Relaxed crystal structures

Zr5Al3 (I4/mcm), relaxed in PBE:
{"group": "I4/mcm", "cell": {"a": 11.087, "c": 5.386}, "sites": [["Zr", "4b", 0, 0.5, 0.25], ["Zr", "16k", 0.0787, 0.2193, 0], ["Al", "4a", 0, 0, 0.25], ["Al", "8h", 0.1634, 0.6634, 0]]}

Zr6Ru2Cu (I4/mcm), no spin, relaxed in r2SCAN:
{"group": "I4/mcm", "cell": {"a": 6.478, "c": 16.801}, "sites": [["Cu", "4a", 0, 0, 0.25], ["Ru", "8f", 0, 0, 0.0879], ["Zr", "8h", 0.1751, 0.6751, 0], ["Zr", "16l", 0.1648, 0.6648, 0.3316]]}

Zr6RuRhCu (I4cm), relaxed in r2SCAN:
{"group": "I4cm", "cell": {"a": 6.517, "c": 16.54}, "sites": [["Cu", "4a", 0, 0, 0.25], ["Rh", "4a", 0, 0, 0.0883], ["Ru", "4a", 0, 0, 0.4139], ["Zr", "8c", 0.171, 0.671, -0.0001], ["Zr", "8c", 0.1649, 0.6649, 0.3319], ["Zr", "8c", 0.1608, 0.6608, 0.6688]]}

Zr6Rh2Ga (I4/mcm), no spin, relaxed in r2SCAN:
{"group": "I4/mcm", "cell": {"a": 6.63, "c": 16.237}, "sites": [["Ga", "4a", 0, 0, 0.25], ["Rh", "8f", 0, 0, 0.0834], ["Zr", "8h", 0.1626, 0.6626, 0], ["Zr", "16l", 0.1585, 0.6585, 0.3329]]}

Zr4Tc (I4/m), relaxed in PBE:
{"group": "I4/m", "cell": {"a": 7.94, "c": 3.339}, "sites": [["Tc", "2a", 0, 0, 0], ["Zr", "8h", 0.2258, 0.4148, 0]]}

Zr4Rh (I4/m), relaxed in r2SCAN:
{"group": "I4/m", "cell": {"a": 7.834, "c": 3.381}, "sites": [["Rh", "2a", 0, 0, 0], ["Zr", "8h", 0.2205, 0.4139, 0]]}

Zr3Zn (Pm-3m), relaxed in PBE:
{"group": "Pm-3m", "cell": {"a": 4.352}, "sites": [["Zn", "1a", 0, 0, 0], ["Zr", "3c", 0, 0.5, 0.5]]}

Zr3Rh (Cmcm), relaxed in r2SCAN:
{"group": "Cmcm", "cell": {"a": 3.298, "b": 10.887, "c": 9.296}, "sites": [["Zr", "4c", 0, 0.4216, 0.25], ["Zr", "8f", 0, 0.132, 0.0488], ["Rh", "4c", 0, 0.7212, 0.25]]}

Zr6RuRhCu (I4cm), relaxed in PBE:
{"group": "I4cm", "cell": {"a": 6.548, "c": 16.487}, "sites": [["Cu", "4a", 0, 0, 0.25], ["Rh", "4a", 0, 0, 0.088], ["Ru", "4a", 0, 0, 0.4138], ["Zr", "8c", 0.1686, 0.6686, -0.0002], ["Zr", "8c", 0.1639, 0.6639, 0.332], ["Zr", "8c", 0.1603, 0.6603, 0.6686]]}
